Relaxed structures from a DFT study of a neutral Sn atom on Ge's site in H-covered Ge(001)-2×1

They can include metastable forms and reference structures, such as a clean host or a free molecule. Learned potentials proposed many of the starting structures, and made any amorphous part.

A slab (Ge111H24Sn), relaxed in r2SCAN+rVV10 with the first 32 atoms held:
136
Lattice="11.3144 0 0 0 11.3144 0 0 0 32.5" pbc="T T F"
H 3.415 0.586 6
H 9.072 0.586 6
H 5.071 2.242 6
H 10.728 2.242 6
H 0.586 3.415 6
H 6.244 3.415 6
H 2.242 5.071 6
H 7.899 5.071 6
H 3.415 6.244 6
H 9.072 6.244 6
H 5.071 7.899 6
H 10.728 7.899 6
H 0.586 9.072 6
H 6.244 9.072 6
H 2.242 10.728 6
H 7.899 10.728 6
Ge 4.243 1.414 7
Ge 9.9 1.414 7
Ge 1.414 4.243 7
Ge 7.072 4.243 7
Ge 4.243 7.072 7
Ge 9.9 7.072 7
Ge 1.414 9.9 7
Ge 7.072 9.9 7
Ge 0 0 8.414
Ge 5.657 0 8.414
Ge 2.829 2.829 8.414
Ge 8.486 2.829 8.414
Ge 0 5.657 8.414
Ge 5.657 5.657 8.414
Ge 2.829 8.486 8.414
Ge 8.486 8.486 8.414
Ge 1.414 1.414 9.818
Ge 7.072 1.414 9.824
Ge 4.243 4.243 9.825
Ge 9.9 4.243 9.818
Ge 1.414 7.072 9.824
Ge 7.071 7.071 9.818
Ge 4.243 9.9 9.818
Ge 9.9 9.9 9.825
Ge 2.829 0 11.225
Ge 8.486 0 11.238
Ge 0 2.829 11.225
Ge 5.657 2.828 11.238
Ge 2.828 5.657 11.238
Ge 8.486 5.657 11.226
Ge 0 8.486 11.238
Ge 5.657 8.486 11.226
Ge 4.237 1.409 12.644
Ge 9.906 1.42 12.644
Ge 1.408 4.238 12.644
Ge 7.077 4.248 12.644
Ge 4.247 7.077 12.644
Ge 9.895 7.066 12.645
Ge 1.42 9.906 12.644
Ge 7.066 9.895 12.644
Ge 0.008 0.008 14.056
Ge 2.821 2.821 14.056
Ge 8.494 2.836 14.057
Ge 11.306 5.649 14.057
Ge 5.664 5.664 14.055
Ge 2.836 8.494 14.057
Ge 8.479 8.479 14.057
Ge 5.649 11.306 14.057
Ge 7.072 1.413 15.446
Ge 4.242 4.243 15.446
Ge 1.413 7.072 15.446
Ge 9.901 9.901 15.447
Ge 1.414 1.415 15.492
Ge 9.9 4.243 15.494
Ge 7.07 7.071 15.49
Ge 4.243 9.9 15.494
Ge 5.658 2.828 16.848
Ge 2.828 5.658 16.848
Ge 2.828 0.001 16.917
Ge 8.486 0 16.851
Ge 0.001 2.828 16.917
Ge 8.483 5.658 16.914
Ge -0.001 8.486 16.851
Ge 5.658 8.484 16.914
Ge 4.27 1.44 18.296
Ge 9.874 1.391 18.297
Ge 7.044 4.219 18.295
Ge 1.439 4.271 18.296
Ge 4.219 7.045 18.295
Ge 9.92 7.099 18.295
Ge 1.39 9.874 18.297
Ge 7.098 9.92 18.295
Ge 5.692 0.028 19.705
Ge 8.453 2.802 19.709
Ge 2.868 2.868 19.707
Ge 5.623 5.623 19.711
Ge 0.027 5.693 19.704
Ge 2.801 8.453 19.709
Ge 8.515 8.516 19.717
Ge 11.278 11.278 19.708
Ge 1.417 1.417 21.007
Ge 9.894 4.253 21.028
Ge 7.066 7.066 21.033
Ge 4.253 9.895 21.028
Ge 7.073 1.411 21.208
Ge 4.246 4.246 21.229
Ge 1.411 7.073 21.208
Ge 9.898 9.898 21.224
Ge 2.829 0.004 22.377
Ge 0.004 2.829 22.377
Ge 8.477 5.659 22.414
Ge 5.659 8.477 22.414
Ge 8.483 0.005 22.67
Ge 5.661 2.813 22.667
Ge 2.813 5.661 22.667
Ge 0.005 8.484 22.67
Ge 4.157 1.328 23.947
Ge 10.002 1.488 23.94
Ge 1.328 4.157 23.947
Ge 1.487 10.002 23.94
Ge 7.184 4.262 23.96
Ge 9.826 6.995 23.963
Ge 4.262 7.185 23.96
Ge 6.995 9.826 23.963
Ge 0.536 0.536 25.206
Ge 2.299 2.299 25.207
Ge 9.051 3.33 25.209
Ge 10.786 5.12 25.214
Ge 3.329 9.051 25.209
Ge 5.12 10.787 25.214
Ge 8.055 8.055 25.271
Sn 6.172 6.172 25.423
H 0.152 0.152 26.645
H 2.679 2.68 26.648
H 8.664 2.95 26.649
H 8.538 8.537 26.65
H 2.95 8.664 26.649
H 11.172 5.49 26.657
H 5.489 11.172 26.657
H 5.743 5.744 27.033

A slab (Ge111H24Sn), relaxed in r2SCAN+rVV10 with the first 32 atoms held:
136
Lattice="11.3144 0 0 0 11.3144 0 0 0 32.5" pbc="T T F"
H 3.415 0.586 6
H 9.072 0.586 6
H 5.071 2.242 6
H 10.728 2.242 6
H 0.586 3.415 6
H 6.244 3.415 6
H 2.242 5.071 6
H 7.899 5.071 6
H 3.415 6.244 6
H 9.072 6.244 6
H 5.071 7.899 6
H 10.728 7.899 6
H 0.586 9.072 6
H 6.244 9.072 6
H 2.242 10.728 6
H 7.899 10.728 6
Ge 4.243 1.414 7
Ge 9.9 1.414 7
Ge 1.414 4.243 7
Ge 7.072 4.243 7
Ge 4.243 7.072 7
Ge 9.9 7.072 7
Ge 1.414 9.9 7
Ge 7.072 9.9 7
Ge 0 0 8.414
Ge 5.657 0 8.414
Ge 2.829 2.829 8.414
Ge 8.486 2.829 8.414
Ge 0 5.657 8.414
Ge 5.657 5.657 8.414
Ge 2.829 8.486 8.414
Ge 8.486 8.486 8.414
Ge 1.414 1.414 9.817
Ge 7.072 1.414 9.825
Ge 4.243 4.243 9.824
Ge 9.9 4.243 9.818
Ge 1.415 7.071 9.825
Ge 7.072 7.071 9.818
Ge 4.243 9.9 9.817
Ge 9.9 9.9 9.825
Ge 2.829 -0.001 11.224
Ge 8.486 0 11.239
Ge 0 2.829 11.226
Ge 5.657 2.828 11.238
Ge 2.829 5.657 11.239
Ge 8.487 5.658 11.225
Ge 0 8.485 11.238
Ge 5.658 8.486 11.225
Ge 4.237 1.407 12.644
Ge 9.906 1.42 12.644
Ge 1.409 4.237 12.645
Ge 7.077 4.248 12.641
Ge 4.249 7.077 12.645
Ge 9.895 7.066 12.646
Ge 1.42 9.905 12.643
Ge 7.066 9.894 12.645
Ge 0.009 0.007 14.056
Ge 2.821 2.819 14.057
Ge 8.493 2.838 14.055
Ge 11.307 5.649 14.058
Ge 5.667 5.664 14.055
Ge 2.836 8.494 14.056
Ge 8.479 8.479 14.058
Ge 5.648 11.305 14.057
Ge 7.071 1.415 15.443
Ge 4.244 4.242 15.443
Ge 1.416 7.073 15.447
Ge 9.902 9.901 15.447
Ge 1.414 1.413 15.494
Ge 9.898 4.244 15.493
Ge 7.073 7.069 15.493
Ge 4.242 9.898 15.495
Ge 8.484 0.002 16.846
Ge 5.659 2.83 16.847
Ge 2.831 5.655 16.846
Ge 2.829 -0.001 16.918
Ge 11.309 2.826 16.915
Ge 8.491 5.661 16.92
Ge 0.002 8.487 16.851
Ge 5.655 8.48 16.915
Ge 4.27 1.441 18.294
Ge 9.867 1.39 18.299
Ge 7.049 4.22 18.295
Ge 1.435 4.269 18.287
Ge 4.219 7.039 18.299
Ge 9.931 7.101 18.304
Ge 1.389 9.874 18.301
Ge 7.099 9.92 18.287
Ge 5.693 0.025 19.696
Ge 8.451 2.803 19.715
Ge 2.854 2.864 19.697
Ge 5.632 5.622 19.715
Ge 0.041 5.69 19.713
Ge 2.794 8.444 19.71
Ge 8.52 8.527 19.713
Ge 11.273 11.28 19.71
Ge 1.408 1.417 21.012
Ge 9.902 4.253 21.029
Ge 7.082 7.074 21.029
Ge 4.246 9.893 21.012
Ge 7.07 1.403 21.207
Ge 4.232 4.241 21.207
Ge 1.419 7.069 21.235
Ge 9.898 9.905 21.235
Ge 0.011 2.842 22.392
Ge 8.504 5.675 22.405
Ge 5.671 8.497 22.392
Ge 2.798 11.283 22.368
Ge 5.579 2.75 22.632
Ge 8.491 0.024 22.686
Ge 2.854 5.662 22.686
Ge 11.306 8.477 22.689
Ge 4.114 1.284 23.929
Ge 10.021 1.5 23.966
Ge 1.356 4.164 23.955
Ge 9.817 6.988 23.983
Ge 4.329 7.192 23.966
Ge 6.993 9.841 23.956
Ge 1.487 9.972 23.95
Sn 7.102 4.273 24.12
Ge 0.546 0.514 25.211
Ge 2.296 2.285 25.21
Ge 10.844 5.147 25.245
Ge 7.976 8.015 25.245
Ge 3.343 9.032 25.21
Ge 5.114 10.781 25.211
Ge 9.173 3.31 25.362
Ge 6.139 6.343 25.362
H 0.153 0.139 26.649
H 2.705 2.653 26.646
H 2.967 8.638 26.648
H 5.483 11.19 26.646
H 11.273 5.564 26.662
H 8.394 8.443 26.662
H 8.93 2.877 26.816
H 5.706 6.101 26.817

A slab (Ge111H24Sn), relaxed in r2SCAN+rVV10 with the first 32 atoms held:
136
Lattice="11.3144 0 0 0 11.3144 0 0 0 32.5" pbc="T T F"
H 3.415 0.586 6
H 9.072 0.586 6
H 5.071 2.242 6
H 10.728 2.242 6
H 0.586 3.415 6
H 6.244 3.415 6
H 2.242 5.071 6
H 7.899 5.071 6
H 3.415 6.244 6
H 9.072 6.244 6
H 5.071 7.899 6
H 10.728 7.899 6
H 0.586 9.072 6
H 6.244 9.072 6
H 2.242 10.728 6
H 7.899 10.728 6
Ge 4.243 1.414 7
Ge 9.9 1.414 7
Ge 1.414 4.243 7
Ge 7.072 4.243 7
Ge 4.243 7.072 7
Ge 9.9 7.072 7
Ge 1.414 9.9 7
Ge 7.072 9.9 7
Ge 0 0 8.414
Ge 5.657 0 8.414
Ge 2.829 2.829 8.414
Ge 8.486 2.829 8.414
Ge 0 5.657 8.414
Ge 5.657 5.657 8.414
Ge 2.829 8.486 8.414
Ge 8.486 8.486 8.414
Ge 1.415 1.414 9.818
Ge 7.073 1.413 9.824
Ge 4.243 4.244 9.823
Ge 9.9 4.243 9.818
Ge 1.415 7.071 9.824
Ge 7.072 7.071 9.818
Ge 4.243 9.9 9.818
Ge 9.9 9.9 9.824
Ge 2.829 0 11.226
Ge 8.487 0 11.239
Ge 0.001 2.829 11.227
Ge 5.658 2.829 11.234
Ge 2.829 5.657 11.239
Ge 8.486 5.657 11.226
Ge 0 8.486 11.237
Ge 5.657 8.486 11.227
Ge 4.241 1.411 12.641
Ge 9.907 1.419 12.646
Ge 1.41 4.238 12.646
Ge 7.075 4.246 12.641
Ge 4.248 7.076 12.646
Ge 9.896 7.067 12.644
Ge 1.419 9.904 12.644
Ge 7.068 9.894 12.645
Ge 0.009 0.006 14.058
Ge 2.825 2.821 14.055
Ge 8.491 2.835 14.055
Ge 5.665 5.661 14.056
Ge 11.307 5.651 14.058
Ge 2.835 8.493 14.058
Ge 8.481 8.478 14.058
Ge 5.651 11.309 14.055
Ge 7.073 1.412 15.45
Ge 4.242 4.244 15.45
Ge 1.421 1.412 15.489
Ge 9.896 4.244 15.489
Ge 1.414 7.072 15.451
Ge 7.074 7.066 15.489
Ge 4.243 9.905 15.488
Ge 9.902 9.899 15.451
Ge 0.001 2.828 16.899
Ge 5.658 2.828 16.851
Ge 2.828 5.658 16.856
Ge 8.488 5.658 16.92
Ge 0.001 8.486 16.858
Ge 5.658 8.485 16.899
Ge 2.829 11.313 16.92
Ge 8.488 11.312 16.856
Ge 4.269 1.439 18.299
Ge 9.892 1.39 18.289
Ge 7.047 4.217 18.299
Ge 1.424 4.266 18.289
Ge 4.22 7.062 18.289
Ge 9.927 7.096 18.307
Ge 1.39 9.875 18.307
Ge 7.096 9.909 18.289
Ge 5.69 0.012 19.696
Ge 8.474 2.797 19.696
Ge 2.842 2.86 19.696
Ge 5.626 5.644 19.696
Ge 0.033 5.689 19.723
Ge 2.798 8.454 19.723
Ge 8.519 8.517 19.722
Ge 11.283 11.282 19.722
Ge 1.419 1.412 21.042
Ge 9.897 4.245 21.042
Ge 7.075 7.067 21.042
Ge 4.241 9.904 21.041
Ge 7.131 1.356 21.162
Ge 4.186 4.301 21.162
Ge 1.41 7.077 21.238
Ge 9.907 9.894 21.237
Ge 0 2.828 22.405
Ge 8.502 5.672 22.428
Ge 5.658 8.486 22.405
Ge 2.814 11.299 22.428
Sn 5.658 2.828 22.737
Ge 2.824 5.662 22.682
Ge 0.001 8.486 22.684
Ge 8.492 11.308 22.682
Ge 9.969 1.512 23.968
Ge 1.347 4.144 23.967
Ge 9.836 7.006 23.979
Ge 4.342 7.139 23.968
Ge 6.974 9.832 23.968
Ge 1.481 9.965 23.98
Ge 4.082 1.252 24.083
Ge 7.234 4.404 24.083
Ge 0.478 0.501 25.239
Ge 10.839 5.156 25.238
Ge 7.986 8.009 25.238
Ge 3.33 8.962 25.238
Ge 2.227 2.266 25.282
Ge 9.089 3.39 25.283
Ge 6.22 6.259 25.283
Ge 5.096 10.711 25.283
H 0.069 0.102 26.667
H 2.585 2.663 26.724
H 8.731 2.993 26.724
H 11.248 5.554 26.666
H 5.823 5.902 26.724
H 8.385 8.418 26.666
H 2.931 8.553 26.666
H 5.493 11.069 26.725

A slab (Ge111H24Sn), relaxed in r2SCAN+rVV10 with the first 32 atoms held:
136
Lattice="11.3144 0 0 0 11.3144 0 0 0 32.5" pbc="T T F"
H 3.415 0.586 6
H 9.072 0.586 6
H 5.071 2.242 6
H 10.728 2.242 6
H 0.586 3.415 6
H 6.244 3.415 6
H 2.242 5.071 6
H 7.899 5.071 6
H 3.415 6.244 6
H 9.072 6.244 6
H 5.071 7.899 6
H 10.728 7.899 6
H 0.586 9.072 6
H 6.244 9.072 6
H 2.242 10.728 6
H 7.899 10.728 6
Ge 4.243 1.414 7
Ge 9.9 1.414 7
Ge 1.414 4.243 7
Ge 7.072 4.243 7
Ge 4.243 7.072 7
Ge 9.9 7.072 7
Ge 1.414 9.9 7
Ge 7.072 9.9 7
Ge 0 0 8.414
Ge 5.657 0 8.414
Ge 2.829 2.829 8.414
Ge 8.486 2.829 8.414
Ge 0 5.657 8.414
Ge 5.657 5.657 8.414
Ge 2.829 8.486 8.414
Ge 8.486 8.486 8.414
Ge 1.414 1.415 9.817
Ge 7.071 1.414 9.826
Ge 4.243 4.243 9.826
Ge 9.901 4.242 9.816
Ge 1.414 7.072 9.826
Ge 7.07 7.073 9.816
Ge 4.243 9.9 9.817
Ge 9.9 9.9 9.826
Ge 2.828 0 11.223
Ge 8.486 0 11.24
Ge 0 2.828 11.226
Ge 5.657 2.829 11.24
Ge 2.829 5.657 11.24
Ge 8.486 5.657 11.219
Ge -0.001 8.485 11.24
Ge 5.656 8.486 11.226
Ge 4.236 1.408 12.643
Ge 9.906 1.42 12.646
Ge 1.408 4.237 12.646
Ge 7.08 4.252 12.641
Ge 4.248 7.078 12.646
Ge 9.891 7.063 12.641
Ge 1.421 9.907 12.643
Ge 7.064 9.894 12.646
Ge 0.01 0.007 14.058
Ge 2.821 2.819 14.058
Ge 8.495 2.841 14.055
Ge 11.301 5.648 14.055
Ge 5.67 5.667 14.055
Ge 2.836 8.496 14.058
Ge 8.476 8.473 14.055
Ge 5.647 11.307 14.058
Ge 7.07 1.422 15.439
Ge 4.25 4.242 15.439
Ge 1.406 7.073 15.439
Ge 9.901 9.893 15.439
Ge 1.415 1.414 15.499
Ge 9.901 4.241 15.5
Ge 7.069 7.073 15.5
Ge 4.242 9.901 15.499
Ge 8.485 0 16.826
Ge 2.828 5.657 16.826
Ge 2.828 0 16.926
Ge 0.002 2.826 16.927
Ge 5.659 2.831 16.852
Ge 8.485 5.657 16.923
Ge 5.654 8.489 16.927
Ge 11.311 8.484 16.852
Ge 4.272 1.444 18.303
Ge 9.871 1.367 18.287
Ge 7.046 4.218 18.305
Ge 1.461 4.272 18.287
Ge 4.195 7.043 18.287
Ge 9.924 7.097 18.305
Ge 1.384 9.871 18.303
Ge 7.1 9.948 18.287
Ge 5.695 0.043 19.72
Ge 8.452 2.769 19.698
Ge 2.871 2.867 19.72
Ge 5.597 5.624 19.698
Ge 0.059 5.691 19.698
Ge 2.786 8.448 19.72
Ge 8.519 8.546 19.698
Ge 11.276 11.272 19.72
Ge 1.425 1.404 21.021
Ge 9.972 4.171 20.961
Ge 6.999 7.144 20.961
Ge 4.232 9.911 21.021
Ge 7.073 1.421 21.248
Ge 4.249 4.245 21.248
Ge 1.408 7.07 21.248
Ge 9.898 9.894 21.248
Ge 2.828 0 22.388
Ge 0.023 2.805 22.397
Sn 8.486 5.658 22.429
Ge 5.633 8.51 22.397
Ge 8.486 0 22.697
Ge 5.647 2.819 22.72
Ge 2.829 5.658 22.697
Ge 0.01 8.496 22.72
Ge 4.144 1.316 23.962
Ge 9.987 1.503 23.969
Ge 1.326 4.156 23.969
Ge 4.331 7.159 23.97
Ge 6.984 9.812 23.97
Ge 1.513 9.999 23.962
Ge 7.088 4.26 24.12
Ge 9.884 7.056 24.12
Ge 0.534 0.533 25.227
Ge 2.296 2.295 25.227
Ge 3.361 9.021 25.227
Ge 5.123 10.782 25.227
Ge 9.033 3.338 25.286
Ge 10.806 5.111 25.287
Ge 6.166 6.204 25.287
Ge 7.939 7.977 25.287
H 0.154 0.145 26.666
H 2.684 2.676 26.665
H 8.745 2.907 26.736
H 11.237 5.399 26.736
H 5.735 5.917 26.737
H 8.226 8.408 26.737
H 2.972 8.64 26.666
H 5.504 11.171 26.666

A slab (Ge111H24Sn), relaxed in r2SCAN+rVV10 with the first 32 atoms held:
136
Lattice="11.3144 0 0 0 11.3144 0 0 0 32.5" pbc="T T F"
H 3.415 0.586 6
H 9.072 0.586 6
H 5.071 2.242 6
H 10.728 2.242 6
H 0.586 3.415 6
H 6.244 3.415 6
H 2.242 5.071 6
H 7.899 5.071 6
H 3.415 6.244 6
H 9.072 6.244 6
H 5.071 7.899 6
H 10.728 7.899 6
H 0.586 9.072 6
H 6.244 9.072 6
H 2.242 10.728 6
H 7.899 10.728 6
Ge 4.243 1.414 7
Ge 9.9 1.414 7
Ge 1.414 4.243 7
Ge 7.072 4.243 7
Ge 4.243 7.072 7
Ge 9.9 7.072 7
Ge 1.414 9.9 7
Ge 7.072 9.9 7
Ge 0 0 8.414
Ge 5.657 0 8.414
Ge 2.829 2.829 8.414
Ge 8.486 2.829 8.414
Ge 0 5.657 8.414
Ge 5.657 5.657 8.414
Ge 2.829 8.486 8.414
Ge 8.486 8.486 8.414
Ge 1.414 1.414 9.818
Ge 7.072 1.414 9.825
Ge 4.243 4.243 9.821
Ge 9.9 4.243 9.819
Ge 1.415 7.071 9.825
Ge 7.072 7.071 9.818
Ge 4.243 9.9 9.819
Ge 9.9 9.9 9.824
Ge 2.828 0 11.227
Ge 8.487 -0.001 11.238
Ge 0 2.828 11.227
Ge 5.655 2.831 11.235
Ge 2.831 5.655 11.235
Ge 8.486 5.658 11.227
Ge 0 8.486 11.238
Ge 5.658 8.486 11.227
Ge 4.237 1.413 12.642
Ge 9.906 1.418 12.645
Ge 1.413 4.236 12.643
Ge 7.073 4.249 12.642
Ge 4.25 7.072 12.642
Ge 9.896 7.067 12.646
Ge 1.418 9.904 12.645
Ge 7.068 9.895 12.645
Ge 0.007 0.006 14.061
Ge 2.821 2.82 14.061
Ge 8.487 2.835 14.052
Ge -0.001 5.65 14.052
Ge 5.667 5.666 14.061
Ge 2.836 8.487 14.052
Ge 8.48 8.479 14.061
Ge 5.651 11.313 14.052
Ge 1.413 1.412 15.499
Ge 7.072 1.414 15.451
Ge 4.244 4.243 15.45
Ge 9.901 4.242 15.474
Ge 1.415 7.071 15.451
Ge 7.075 7.073 15.499
Ge 4.244 9.9 15.474
Ge 9.901 9.9 15.455
Ge 8.486 0.001 16.859
Ge 5.657 2.829 16.856
Ge 11.296 2.828 16.907
Ge 2.83 5.656 16.856
Ge 8.506 5.657 16.907
Ge 0.002 8.485 16.859
Ge 5.658 8.505 16.906
Ge 2.83 11.294 16.907
Ge 4.267 1.414 18.282
Ge 9.873 1.388 18.31
Ge 7.072 4.219 18.281
Ge 1.415 4.266 18.282
Ge 4.22 7.072 18.282
Ge 9.929 7.097 18.31
Ge 1.389 9.872 18.31
Ge 7.098 9.928 18.31
Ge 2.794 2.793 19.647
Ge 5.693 5.692 19.647
Ge 5.692 0.036 19.728
Ge 8.45 2.795 19.728
Ge 0.037 5.691 19.728
Ge 2.795 8.45 19.728
Ge 8.531 8.53 19.73
Ge 11.271 11.27 19.73
Ge 1.397 1.396 21.043
Ge 9.901 4.243 21.038
Ge 7.091 7.09 21.043
Ge 4.244 9.9 21.038
Ge 9.901 9.9 21.249
Ge 7.091 1.396 21.252
Sn 4.244 4.243 21.251
Ge 1.397 7.09 21.252
Ge 2.838 0.002 22.415
Ge 0.002 2.837 22.415
Ge 8.485 5.648 22.416
Ge 5.649 8.484 22.415
Ge 11.306 8.495 22.706
Ge 8.496 11.305 22.707
Ge 5.73 2.756 22.787
Ge 2.758 5.729 22.787
Ge 4.167 1.306 24.013
Ge 9.988 1.507 23.985
Ge 1.308 4.165 24.012
Ge 7.18 4.32 24.013
Ge 9.814 6.979 23.985
Ge 4.321 7.179 24.013
Ge 6.98 9.813 23.985
Ge 1.508 9.987 23.985
Ge 0.537 0.536 25.238
Ge 2.301 2.3 25.249
Ge 6.187 6.186 25.25
Ge 7.95 7.949 25.238
Ge 9.031 3.359 25.275
Ge 10.772 5.126 25.275
Ge 3.36 9.029 25.275
Ge 5.128 10.77 25.276
H 0.156 0.155 26.679
H 2.676 2.675 26.693
H 8.645 2.955 26.708
H 11.158 5.529 26.708
H 5.811 5.81 26.694
H 8.332 8.331 26.679
H 2.956 8.644 26.708
H 5.531 11.156 26.708

A slab (Ge111H24Sn), relaxed in r2SCAN+rVV10 with the first 32 atoms held:
136
Lattice="11.3144 0 0 0 11.3144 0 0 0 32.5" pbc="T T F"
H 3.415 0.586 6
H 9.072 0.586 6
H 5.071 2.242 6
H 10.728 2.242 6
H 0.586 3.415 6
H 6.244 3.415 6
H 2.242 5.071 6
H 7.899 5.071 6
H 3.415 6.244 6
H 9.072 6.244 6
H 5.071 7.899 6
H 10.728 7.899 6
H 0.586 9.072 6
H 6.244 9.072 6
H 2.242 10.728 6
H 7.899 10.728 6
Ge 4.243 1.414 7
Ge 9.9 1.414 7
Ge 1.414 4.243 7
Ge 7.072 4.243 7
Ge 4.243 7.072 7
Ge 9.9 7.072 7
Ge 1.414 9.9 7
Ge 7.072 9.9 7
Ge 0 0 8.414
Ge 5.657 0 8.414
Ge 2.829 2.829 8.414
Ge 8.486 2.829 8.414
Ge 0 5.657 8.414
Ge 5.657 5.657 8.414
Ge 2.829 8.486 8.414
Ge 8.486 8.486 8.414
Ge 1.414 1.414 9.816
Ge 7.072 1.414 9.826
Ge 4.243 4.243 9.826
Ge 9.9 4.243 9.818
Ge 1.414 7.071 9.826
Ge 7.072 7.071 9.813
Ge 4.243 9.9 9.818
Ge 9.901 9.9 9.826
Ge 2.828 0 11.224
Ge 8.487 0 11.241
Ge 0.001 2.828 11.224
Ge 5.657 2.828 11.241
Ge 2.828 5.657 11.241
Ge 8.484 5.659 11.221
Ge 0 8.486 11.241
Ge 5.66 8.483 11.221
Ge 4.235 1.407 12.646
Ge 9.908 1.421 12.646
Ge 1.407 4.235 12.646
Ge 7.077 4.253 12.642
Ge 4.253 7.077 12.642
Ge 9.89 7.066 12.643
Ge 1.422 9.908 12.646
Ge 7.067 9.889 12.642
Ge 0.01 0.01 14.061
Ge 2.819 2.819 14.061
Ge 8.496 2.845 14.053
Ge 11.298 5.647 14.053
Ge 5.665 5.665 14.061
Ge 2.845 8.496 14.053
Ge 8.478 8.478 14.061
Ge 5.647 11.298 14.052
Ge 7.072 1.414 15.423
Ge 4.242 4.241 15.45
Ge 1.415 7.072 15.423
Ge 9.902 9.902 15.449
Ge 1.415 1.414 15.504
Ge 9.898 4.245 15.504
Ge 7.072 7.072 15.5
Ge 4.245 9.898 15.503
Ge 8.485 0.019 16.835
Ge 5.658 2.81 16.835
Ge 2.81 5.658 16.835
Ge 0.019 8.485 16.835
Ge -0.001 2.829 16.93
Ge 8.483 5.66 16.93
Ge 5.66 8.483 16.93
Ge 2.83 11.313 16.93
Ge 4.272 1.44 18.308
Ge 9.871 1.388 18.308
Ge 7.04 4.19 18.285
Ge 1.441 4.272 18.308
Ge 4.191 7.04 18.285
Ge 9.953 7.103 18.285
Ge 1.389 9.871 18.308
Ge 7.104 9.952 18.285
Ge 5.695 0.036 19.727
Ge 8.448 2.793 19.727
Ge 2.855 2.855 19.726
Ge 5.54 5.54 19.656
Ge 0.036 5.695 19.727
Ge 2.793 8.448 19.727
Ge 8.603 8.603 19.656
Ge 11.288 11.288 19.726
Ge 1.414 1.414 21.033
Ge 9.922 4.22 21.036
Sn 7.072 7.071 21.034
Ge 4.221 9.922 21.037
Ge 7.072 1.414 21.247
Ge 1.415 7.072 21.247
Ge 4.221 4.22 21.254
Ge 9.923 9.923 21.254
Ge 2.818 0.011 22.406
Ge 0.011 2.817 22.405
Ge 8.563 5.58 22.487
Ge 5.58 8.563 22.487
Ge 8.479 0.003 22.71
Ge 5.663 2.825 22.71
Ge 2.826 5.663 22.71
Ge 0.003 8.48 22.71
Ge 4.155 1.325 23.98
Ge 9.988 1.503 23.98
Ge 1.326 4.154 23.979
Ge 7.169 4.299 24.026
Ge 9.844 6.974 24.026
Ge 4.299 7.169 24.026
Ge 6.974 9.844 24.026
Ge 1.503 9.988 23.98
Ge 0.533 0.533 25.236
Ge 2.296 2.296 25.235
Ge 6.191 6.191 25.239
Ge 7.952 7.952 25.239
Ge 9.035 3.341 25.287
Ge 10.802 5.108 25.287
Ge 3.341 9.035 25.287
Ge 5.108 10.802 25.287
H 0.152 0.152 26.676
H 2.677 2.677 26.676
H 8.694 2.924 26.728
H 11.22 5.45 26.727
H 5.822 5.821 26.687
H 8.322 8.322 26.686
H 2.923 8.692 26.728
H 5.45 11.219 26.728
